Relaxed structures from a DFT study of the fcc Ag(111) / hcp Ru(0001) junction

They can include metastable forms and reference structures, such as a clean host or a free molecule. Learned potentials proposed many of the starting structures, and made any amorphous part.

One of the parted halves (Ag60), relaxed in r2SCAN with the first 24 atoms held:
60
Lattice="9.9028 0 0 -4.9514 8.5761 0 0 0 34" pbc="T T F"
Ag 3.301 0 6.5
Ag 8.252 0 6.5
Ag 0.825 1.429 6.5
Ag 5.777 1.429 6.5
Ag -1.65 2.859 6.5
Ag 3.301 2.859 6.5
Ag 0.825 4.288 6.5
Ag 5.777 4.288 6.5
Ag -1.65 5.717 6.5
Ag 3.301 5.717 6.5
Ag -4.126 7.147 6.5
Ag 0.825 7.147 6.5
Ag 1.65 0 8.905
Ag 6.602 0 8.905
Ag -0.825 1.429 8.905
Ag 4.126 1.429 8.905
Ag 1.65 2.859 8.905
Ag 6.602 2.859 8.905
Ag -0.825 4.288 8.905
Ag 4.126 4.288 8.905
Ag -3.301 5.717 8.905
Ag 1.65 5.717 8.905
Ag -0.825 7.147 8.905
Ag 4.126 7.147 8.905
Ag 0.027 0 11.291
Ag 4.979 0 11.292
Ag 2.503 1.429 11.292
Ag 7.454 1.429 11.291
Ag 0.027 2.858 11.291
Ag 4.978 2.858 11.292
Ag -2.449 4.288 11.291
Ag 2.503 4.287 11.292
Ag 0.027 5.717 11.292
Ag 4.978 5.717 11.292
Ag -2.449 7.147 11.291
Ag 2.503 7.146 11.292
Ag 3.353 -0.001 13.679
Ag 8.305 0 13.679
Ag 0.877 1.429 13.679
Ag 5.829 1.429 13.679
Ag -1.599 2.858 13.679
Ag 3.353 2.858 13.68
Ag 0.878 4.288 13.679
Ag 5.829 4.287 13.679
Ag -1.598 5.717 13.679
Ag 3.353 5.717 13.68
Ag -4.074 7.146 13.679
Ag 0.877 7.146 13.679
Ag 1.708 0 16.073
Ag 6.659 -0.001 16.073
Ag -0.767 1.429 16.072
Ag 4.184 1.429 16.074
Ag 1.709 2.858 16.074
Ag 6.66 2.858 16.073
Ag -0.768 4.288 16.072
Ag 4.183 4.287 16.074
Ag -3.243 5.717 16.072
Ag 1.708 5.717 16.074
Ag -0.767 7.147 16.073
Ag 4.184 7.146 16.073

One of the parted halves (Ru65), relaxed in r2SCAN with the first 26 atoms held:
65
Lattice="9.9028 0 0 -4.9514 8.5761 0 0 0 34" pbc="T T F"
Ru 9.681 0.208 24.974
Ru 7.015 0.867 24.974
Ru 4.348 1.527 24.974
Ru 1.682 2.187 24.974
Ru -0.984 2.846 24.974
Ru 6.253 3.506 24.974
Ru 3.587 4.166 24.974
Ru 0.921 4.825 24.974
Ru -1.746 5.485 24.974
Ru 5.491 6.145 24.974
Ru 2.825 6.804 24.974
Ru 0.159 7.464 24.974
Ru -2.507 8.124 24.974
Ru 1.301 0.647 27.087
Ru 8.538 1.307 27.087
Ru 5.872 1.967 27.087
Ru 3.206 2.626 27.087
Ru 0.54 3.286 27.087
Ru -2.126 3.946 27.087
Ru 5.11 4.606 27.087
Ru 2.444 5.265 27.087
Ru -0.222 5.925 27.087
Ru -2.888 6.585 27.087
Ru 4.348 7.244 27.087
Ru 1.682 7.904 27.087
Ru -0.984 8.564 27.087
Ru 1.3 0.644 18.703
Ru 8.539 1.306 18.704
Ru 5.871 1.965 18.703
Ru 3.207 2.627 18.703
Ru 0.542 3.286 18.703
Ru -2.123 3.944 18.703
Ru 5.112 4.603 18.704
Ru 2.444 5.264 18.703
Ru -0.223 5.921 18.704
Ru -2.889 6.586 18.703
Ru 4.35 7.242 18.703
Ru 1.683 7.904 18.703
Ru -0.98 8.561 18.703
Ru 9.681 0.207 20.728
Ru 7.015 0.867 20.728
Ru 4.349 1.527 20.728
Ru 1.683 2.186 20.73
Ru -0.983 2.846 20.728
Ru 6.254 3.506 20.729
Ru 3.587 4.165 20.728
Ru 0.921 4.825 20.729
Ru -1.746 5.484 20.729
Ru 5.491 6.144 20.729
Ru 2.825 6.804 20.73
Ru 0.159 7.464 20.728
Ru -2.507 8.124 20.728
Ru 1.304 0.647 22.86
Ru 8.541 1.307 22.86
Ru 5.875 1.967 22.86
Ru 3.209 2.627 22.86
Ru 0.542 3.286 22.86
Ru -2.123 3.946 22.861
Ru 5.113 4.606 22.86
Ru 2.447 5.265 22.86
Ru -0.22 5.925 22.86
Ru -2.886 6.585 22.86
Ru 4.351 7.245 22.86
Ru 1.685 7.904 22.86
Ru -0.981 8.564 22.86
